Relaxed structures: P63/mmc Ti3SiC2(0001) on I4/mcm TiSb2(112)

6 cells of Ti3SiC2(0001) on 1 of TiSb2(112), with [1-100] along [11-1]; the film is strained by +4.3% and +2.7% in the plane and −2.6% along its normal. The learned potential PET-MAD placed the film on the substrate, for up to three pairs of terminations. DFT then relaxed up to 6 Å on each side of the interface, with the rest of the substrate held and the rest of the film rigid, and the same atoms of each slab alone.

The interface (24 C, 20 Sb, 12 Si and 46 Ti atoms), relaxed in r2SCAN+rVV10:
102
Lattice="5.5371 0 0 0 9.4434 0 0 0 43.2" pbc="T T F"
Sb 3.29 2.363 7.346
Sb 1.455 5.618 7.986
Sb 1.446 8.542 7.983
Ti 4.294 4.76 8.26
Ti 4.29 9.406 8.261
Sb 0.391 2.358 8.709
Sb 4.293 7.084 9.83
Ti 0.256 0.022 10.599
Sb 3.008 0.921 10.599
Sb 3.004 3.798 10.591
Ti 0.252 4.703 10.601
Sb 1.796 7.083 11.304
Sb 0.228 2.362 12.303
Ti 1.76 0 13.057
Ti 1.76 4.722 13.057
Sb 4.529 5.648 13.057
Sb 4.529 8.517 13.057
Sb 3.283 2.361 13.798
Sb 1.681 7.082 14.789
Sb 0.439 0.911 15.42
Sb 0.439 3.809 15.42
Ti 3.207 4.724 15.548
Ti 3.207 9.44 15.548
Sb 4.778 7.082 16.33
Sb 3.33 2.36 17.304
Ti 4.88 4.729 17.907
Ti 4.88 9.433 17.907
Sb 2.124 5.548 18.29
Sb 2.124 8.614 18.29
Sb 0.702 2.359 18.406
Ti 3.749 2.358 20.458
Ti 0.935 7.079 20.513
Ti 0.914 0.72 20.562
Ti 0.914 3.996 20.562
Ti 3.721 5.483 20.584
Ti 3.721 8.676 20.584
C 2.792 0.802 21.548
C 2.792 3.913 21.548
C 0.001 2.358 21.586
C 0.019 5.524 21.607
C 2.77 7.079 21.569
C 0.019 8.634 21.607
Ti 1.862 2.358 22.839
Ti 4.635 0.797 22.865
Ti 4.635 3.918 22.865
Ti 1.86 5.513 22.868
Ti 4.641 7.079 22.871
Ti 1.86 8.646 22.868
C 0.945 0.785 24.123
C 3.711 2.357 24.119
C 0.945 3.93 24.123
C 3.71 5.503 24.123
C 0.947 7.079 24.123
C 3.71 8.656 24.123
Ti 2.791 0.784 25.191
Ti 0.023 2.358 25.191
Ti 2.791 3.932 25.191
Ti 0.023 5.505 25.191
Ti 2.791 7.079 25.191
Ti 0.023 8.653 25.191
Si 4.627 0.781 27.162
Si 1.859 2.355 27.162
Si 4.627 3.929 27.162
Si 1.859 5.503 27.162
Si 4.627 7.077 27.162
Si 1.859 8.65 27.162
Ti 2.794 0.782 29.133
Ti 0.025 2.356 29.133
Ti 2.794 3.929 29.133
Ti 0.025 5.503 29.133
Ti 2.794 7.077 29.133
Ti 0.025 8.651 29.133
C 0.948 0.782 30.205
C 3.717 2.356 30.205
C 0.948 3.93 30.205
C 3.717 5.504 30.205
C 0.948 7.078 30.205
C 3.717 8.652 30.205
Ti 4.637 0.783 31.47
Ti 1.869 2.357 31.47
Ti 4.637 3.931 31.47
Ti 1.869 5.505 31.47
Ti 4.637 7.078 31.47
Ti 1.869 8.652 31.47
C 2.79 0.782 32.727
C 0.022 2.356 32.727
C 2.79 3.93 32.727
C 0.022 5.504 32.727
C 2.79 7.077 32.727
C 0.022 8.651 32.727
Ti 0.944 0.782 33.803
Ti 3.713 2.356 33.803
Ti 0.944 3.93 33.803
Ti 3.713 5.504 33.803
Ti 0.944 7.078 33.803
Ti 3.713 8.652 33.803
Si 4.642 0.795 35.899
Si 1.873 2.368 35.899
Si 4.642 3.942 35.899
Si 1.873 5.516 35.899
Si 4.642 7.09 35.899
Si 1.873 8.664 35.899

The strained slab of P63/mmc Ti3SiC2(0001) alone (24 C, 12 Si and 36 Ti atoms), relaxed in r2SCAN+rVV10:
72
Lattice="5.5371 0 0 0 9.4434 0 0 0 28.8" pbc="T T F"
Ti 0.895 0.78 6.706
Ti 3.663 2.354 6.706
Ti 0.895 3.928 6.706
Ti 3.663 5.502 6.706
Ti 0.895 7.076 6.706
Ti 3.663 8.65 6.706
C 2.74 0.78 7.669
C 5.508 2.354 7.669
C 2.74 3.928 7.669
C 5.508 5.502 7.669
C 2.74 7.076 7.669
C 5.508 8.65 7.669
Ti 4.588 0.78 9.002
Ti 1.82 2.354 9.002
Ti 4.588 3.928 9.001
Ti 1.82 5.502 9.002
Ti 4.588 7.076 9.001
Ti 1.82 8.65 9.002
C 0.899 0.78 10.249
C 3.668 2.354 10.249
C 0.899 3.928 10.249
C 3.668 5.502 10.249
C 0.899 7.076 10.249
C 3.668 8.65 10.249
Ti 2.745 0.781 11.319
Ti 5.513 2.354 11.319
Ti 2.745 3.928 11.319
Ti 5.513 5.502 11.319
Ti 2.745 7.076 11.319
Ti 5.513 8.65 11.319
Si 4.581 0.778 13.29
Si 1.812 2.352 13.29
Si 4.581 3.925 13.29
Si 1.812 5.499 13.29
Si 4.581 7.073 13.29
Si 1.812 8.647 13.29
Ti 2.747 0.778 15.261
Ti 5.516 2.352 15.261
Ti 2.747 3.926 15.261
Ti 5.516 5.5 15.261
Ti 2.747 7.074 15.261
Ti 5.516 8.648 15.261
C 0.902 0.779 16.333
C 3.67 2.353 16.333
C 0.902 3.927 16.333
C 3.67 5.501 16.333
C 0.902 7.075 16.333
C 3.67 8.649 16.333
Ti 4.591 0.78 17.598
Ti 1.822 2.354 17.598
Ti 4.591 3.928 17.598
Ti 1.822 5.501 17.598
Ti 4.591 7.075 17.598
Ti 1.822 8.649 17.598
C 2.744 0.779 18.855
C 5.513 2.353 18.855
C 2.744 3.926 18.855
C 5.513 5.5 18.855
C 2.744 7.074 18.855
C 5.513 8.648 18.855
Ti 0.897 0.779 19.931
Ti 3.666 2.353 19.931
Ti 0.897 3.927 19.931
Ti 3.666 5.501 19.931
Ti 0.897 7.075 19.931
Ti 3.666 8.649 19.931
Si 4.595 0.791 22.027
Si 1.827 2.365 22.027
Si 4.595 3.939 22.027
Si 1.827 5.513 22.027
Si 4.595 7.087 22.027
Si 1.827 8.661 22.027

The interface (24 C, 20 Sb, 12 Si and 46 Ti atoms), relaxed in r2SCAN+rVV10:
102
Lattice="5.5371 0 0 0 9.4434 0 0 0 43.2" pbc="T T F"
Sb 1.532 5.572 7.514
Sb 1.523 8.592 7.51
Ti 4.372 4.785 7.838
Ti 4.369 9.379 7.835
Sb 5.509 2.358 8.271
Sb 4.329 7.084 9.403
Ti 0.246 0.027 10.128
Sb 2.989 0.929 10.094
Sb 2.985 3.789 10.087
Ti 0.243 4.698 10.131
Sb 1.812 7.083 10.852
Sb 0.231 2.362 11.846
Ti 1.76 0 12.59
Ti 1.76 4.722 12.59
Sb 4.529 5.648 12.59
Sb 4.529 8.517 12.59
Sb 3.306 2.361 13.339
Sb 1.755 7.082 14.327
Sb 0.5 0.927 14.993
Sb 0.5 3.792 14.993
Ti 3.25 0.025 15.095
Ti 3.25 4.694 15.096
Sb 4.746 7.081 15.582
Sb 3.393 2.359 16.829
Ti 4.972 0.158 17.49
Ti 4.972 4.558 17.491
Sb 2.242 5.4 18.051
Sb 2.242 8.759 18.051
Sb 0.918 2.357 18.197
Sb 5.024 7.08 18.44
Ti 4.005 2.356 20.273
Ti 1.198 0.753 20.396
Ti 1.198 3.96 20.396
Ti 3.982 5.486 20.392
Ti 1.281 7.078 20.424
Ti 3.982 8.671 20.392
C 3.057 0.813 21.387
C 0.262 2.357 21.418
C 3.057 3.9 21.387
C 0.309 5.513 21.437
C 3.098 7.078 21.45
C 0.309 8.643 21.437
Ti 4.907 0.795 22.692
Ti 2.145 2.356 22.684
Ti 4.907 3.917 22.692
Ti 2.151 5.501 22.715
Ti 4.917 7.078 22.706
Ti 2.151 8.655 22.715
C 1.225 0.784 23.958
C 3.99 2.356 23.957
C 1.225 3.928 23.958
C 3.994 5.499 23.962
C 1.229 7.078 23.967
C 3.994 8.657 23.962
Ti 3.073 0.783 25.031
Ti 0.305 2.357 25.031
Ti 3.073 3.93 25.031
Ti 0.305 5.504 25.031
Ti 3.073 7.078 25.031
Ti 0.305 8.652 25.031
Si 4.91 0.78 27.002
Si 2.141 2.354 27.002
Si 4.91 3.928 27.002
Si 2.141 5.501 27.002
Si 4.91 7.075 27.002
Si 2.141 8.649 27.002
Ti 3.076 0.78 28.973
Ti 0.307 2.354 28.973
Ti 3.076 3.928 28.973
Ti 0.307 5.502 28.973
Ti 3.076 7.076 28.973
Ti 0.307 8.65 28.973
C 1.23 0.781 30.046
C 3.999 2.355 30.046
C 1.23 3.929 30.046
C 3.999 5.503 30.046
C 1.23 7.077 30.046
C 3.999 8.65 30.046
Ti 4.919 0.782 31.31
Ti 2.151 2.356 31.31
Ti 4.919 3.929 31.31
Ti 2.151 5.503 31.31
Ti 4.919 7.077 31.31
Ti 2.151 8.651 31.31
C 3.073 0.781 32.567
C 0.304 2.355 32.567
C 3.073 3.929 32.567
C 0.304 5.502 32.567
C 3.073 7.076 32.567
C 0.304 8.65 32.567
Ti 1.226 0.781 33.643
Ti 3.995 2.355 33.643
Ti 1.226 3.929 33.643
Ti 3.995 5.503 33.643
Ti 1.226 7.077 33.643
Ti 3.995 8.651 33.643
Si 4.924 0.793 35.739
Si 2.155 2.367 35.739
Si 4.924 3.941 35.739
Si 2.155 5.515 35.739
Si 4.924 7.089 35.739
Si 2.155 8.663 35.739

The interface (24 C, 20 Sb, 12 Si and 46 Ti atoms), relaxed in r2SCAN+rVV10:
102
Lattice="5.5371 0 0 0 9.4434 0 0 0 43.2" pbc="T T F"
Sb 1.684 4.616 6.771
Ti 4.495 4.641 7.14
Sb 0.044 2.223 7.508
Sb 4.509 7.08 8.448
Ti 0.26 0.048 9.328
Sb 2.996 0.853 9.283
Sb 3.052 3.728 9.409
Ti 0.27 4.645 9.425
Sb 1.841 7.092 9.875
Sb 0.253 2.337 11.094
Ti 1.77 4.754 11.798
Sb 4.536 5.654 11.821
Sb 4.502 8.521 11.763
Ti 1.743 9.414 11.8
Sb 3.306 2.361 12.549
Sb 1.709 7.115 13.53
Ti 3.265 0.06 14.249
Ti 3.222 4.722 14.234
Sb 0.473 3.805 14.261
Sb 0.521 0.939 14.368
Sb 4.727 7.148 14.987
Sb 3.377 2.375 16.167
Ti 4.609 4.837 16.584
Sb 1.862 5.729 16.614
Sb 1.999 8.656 16.848
Ti 4.69 9.425 16.822
Ti 0.59 4.432 18.874
Sb 5.164 7.342 18.942
Sb 0.114 1.504 19.037
Sb 3.417 4.356 19.126
Ti 1.902 1.379 21.246
Ti 1.908 7.571 21.213
Ti 4.721 9.194 21.2
Ti 4.708 2.939 21.287
Ti 4.697 6 21.289
Ti 1.904 4.474 21.368
C 3.776 1.328 22.248
C 1.013 9.19 22.22
C 1.003 2.881 22.325
C 1.007 6.08 22.312
C 3.757 7.617 22.263
C 3.776 4.468 22.377
Ti 2.856 9.194 23.541
Ti 0.076 1.315 23.572
Ti 2.861 2.89 23.597
Ti 0.069 4.478 23.619
Ti 2.857 6.067 23.592
Ti 0.077 7.636 23.568
C 1.932 1.321 24.836
C 4.701 2.895 24.847
C 1.928 4.479 24.849
C 4.7 6.061 24.846
C 1.93 7.635 24.836
C 4.697 9.199 24.829
Ti 3.777 1.331 25.91
Ti 1.008 2.905 25.91
Ti 3.777 4.479 25.91
Ti 1.008 6.053 25.91
Ti 3.777 7.627 25.91
Ti 1.008 9.201 25.91
Si 0.076 1.329 27.882
Si 2.844 2.902 27.882
Si 0.076 4.476 27.882
Si 2.844 6.05 27.882
Si 0.076 7.624 27.882
Si 2.844 9.198 27.882
Ti 3.779 1.329 29.852
Ti 1.01 2.903 29.852
Ti 3.779 4.477 29.852
Ti 1.01 6.051 29.852
Ti 3.779 7.625 29.852
Ti 1.01 9.199 29.852
C 1.934 1.33 30.925
C 4.702 2.904 30.925
C 1.934 4.478 30.925
C 4.702 6.051 30.925
C 1.934 7.625 30.925
C 4.702 9.199 30.925
Ti 0.085 1.33 32.189
Ti 2.854 2.904 32.189
Ti 0.085 4.478 32.189
Ti 2.854 6.052 32.189
Ti 0.085 7.626 32.189
Ti 2.854 9.2 32.189
C 3.776 1.329 33.446
C 1.007 2.903 33.446
C 3.776 4.477 33.446
C 1.007 6.051 33.446
C 3.776 7.625 33.446
C 1.007 9.199 33.446
Ti 1.929 1.33 34.523
Ti 4.698 2.904 34.523
Ti 1.929 4.478 34.523
Ti 4.698 6.052 34.523
Ti 1.929 7.626 34.523
Ti 4.698 9.2 34.523
Si 0.09 1.342 36.618
Si 2.858 2.916 36.618
Si 0.09 4.49 36.618
Si 2.858 6.064 36.618
Si 0.09 7.638 36.618
Si 2.858 9.211 36.618
